Relaxed structures from a DFT study of a free-standing (112) film of 8 cation layers cut from tetragonal (P42/nmc) HfO2; indexed on a 3.6 × 3.6 × 5.2 Å cell, bare

They can include metastable forms, forms that only their symmetry keeps from distorting, and reference structures, such as a clean host or a free molecule. Many lattices were held, and may come from another functional. Learned potentials proposed many of the starting structures, and made any amorphous part.

A film (16 Hf and 32 O atoms), relaxed in r2SCAN+rVV10:
48
Lattice="5.0421 0 0 0 7.2123 0 0 0 27" pbc="T T F"
O 1.249 2.081 6.988
O 4.094 4.935 7.016
O 3.685 2.169 7.156
Hf 2.448 0.497 7.427
Hf 2.521 3.823 7.464
O 1.611 5.815 7.534
O 4.248 0.101 8.311
Hf 4.982 2.043 8.725
Hf 4.953 5.475 8.766
O 1.189 3.724 9.094
O 1.728 0.907 9.19
O 3.687 3.767 9.195
O 4.286 1.457 10.605
O 1.193 5.86 10.563
O 3.713 5.942 10.67
Hf 2.437 4.162 10.875
Hf 2.475 0.382 11.033
O 1.766 2.336 11.471
O 4.29 3.838 11.895
Hf 4.979 5.767 12.377
Hf 4.977 2.035 12.506
O 1.198 0.223 12.717
O 3.72 0.321 12.8
O 1.768 4.729 12.772
O 1.198 2.403 14.199
O 4.289 5.207 14.227
O 3.719 2.502 14.28
Hf 2.455 0.689 14.492
Hf 2.458 4.17 14.621
O 1.767 6.099 15.101
O 4.288 0.388 15.525
Hf 4.994 2.342 15.965
Hf 4.957 5.774 16.123
O 1.191 3.994 16.328
O 1.765 1.267 16.394
O 3.714 4.077 16.436
O 4.246 1.816 17.808
O 1.163 6.17 17.803
O 3.708 6.212 17.903
Hf 2.429 4.461 18.231
Hf 2.459 0.681 18.272
O 1.723 2.624 18.685
O 4.132 4.121 19.462
Hf 5.039 6.114 19.535
Hf 4.965 2.226 19.57
O 1.161 0.554 19.84
O 3.767 0.644 20.012
O 1.571 5.002 19.981

A film (16 Hf and 32 O atoms), relaxed in r2SCAN+rVV10 with its symmetry held:
48
Lattice="5.0421 0 0 0 7.2123 0 0 0 26.9" pbc="T T F"
O 1.321 1.983 7.008
O 3.721 5.589 7.008
O 3.739 2.259 7.25
O 1.303 5.865 7.25
Hf 2.463 0.354 7.398
Hf 2.579 3.96 7.398
O 3.854 0.229 8.839
Hf 0.018 2.13 8.762
O 1.188 3.835 8.839
Hf 5.024 5.736 8.762
O 1.334 0.499 9.102
O 3.708 4.105 9.102
O 4.02 1.998 10.587
O 1.022 5.604 10.587
Hf 2.61 0.538 10.84
Hf 2.432 4.144 10.84
O 1.46 2.36 10.993
O 3.582 5.966 10.993
O 1.29 0.256 12.387
O 3.753 3.862 12.387
Hf 0.022 2.281 12.506
Hf 5.02 5.887 12.506
O 3.81 0.638 12.726
O 1.232 4.244 12.726
O 1.289 2.1 14.174
O 3.753 5.707 14.174
Hf 2.543 0.457 14.394
Hf 2.499 4.064 14.394
O 3.811 2.482 14.513
O 1.232 6.089 14.513
O 3.982 0.378 15.907
O 1.061 3.984 15.907
Hf 0.089 2.2 16.06
Hf 4.953 5.806 16.06
O 1.499 0.741 16.313
O 3.543 4.347 16.313
O 3.855 2.239 17.798
O 1.187 5.845 17.798
Hf 2.539 0.609 18.138
O 1.333 2.509 18.061
Hf 2.503 4.215 18.138
O 3.709 6.115 18.061
Hf 4.984 2.384 19.502
Hf 0.058 5.99 19.502
O 1.218 0.479 19.65
O 3.824 4.085 19.65
O 3.842 0.755 19.892
O 1.2 4.362 19.892

A film (16 Hf and 32 O atoms), relaxed in r2SCAN+rVV10:
48
Lattice="5.0421 0 0 0 7.2123 0 0 0 27" pbc="T T F"
O 1.146 1.954 7.007
O 3.576 5.596 7.075
O 3.561 2.267 7.236
Hf 2.334 0.351 7.438
Hf 2.445 3.986 7.448
O 1.158 5.864 7.364
Hf 4.935 2.13 8.707
O 3.787 0.249 8.831
O 1.107 3.795 8.942
Hf 4.911 5.722 8.907
O 3.636 4.058 9.128
O 1.289 0.587 9.166
O 4.096 1.945 10.635
O 1.112 5.672 10.61
Hf 2.599 0.529 10.862
Hf 2.43 4.151 10.904
O 3.681 5.973 10.946
O 1.568 2.355 11.164
O 1.324 0.229 12.446
O 3.807 3.899 12.412
Hf 0.021 2.271 12.538
Hf 5.022 5.893 12.574
O 3.827 0.612 12.775
O 1.266 4.283 12.768
O 1.262 2.09 14.224
O 3.73 5.722 14.229
Hf 2.519 0.459 14.417
O 3.77 2.462 14.549
Hf 2.485 4.074 14.459
O 1.189 6.122 14.563
O 0.968 4.001 15.853
O 3.866 0.38 16.036
Hf 0.062 2.224 16.091
Hf 4.944 5.818 16.136
O 1.394 0.712 16.379
O 3.491 4.357 16.367
O 1.243 5.791 17.822
O 3.921 2.26 17.876
Hf 2.626 0.613 18.07
O 1.408 2.56 18.074
O 3.781 6.099 18.141
Hf 2.616 4.223 18.297
O 1.36 0.494 19.634
Hf 0.059 2.336 19.553
Hf 0.179 6.011 19.556
O 4.011 4.076 19.747
O 3.983 0.722 19.933
O 1.387 4.437 19.993
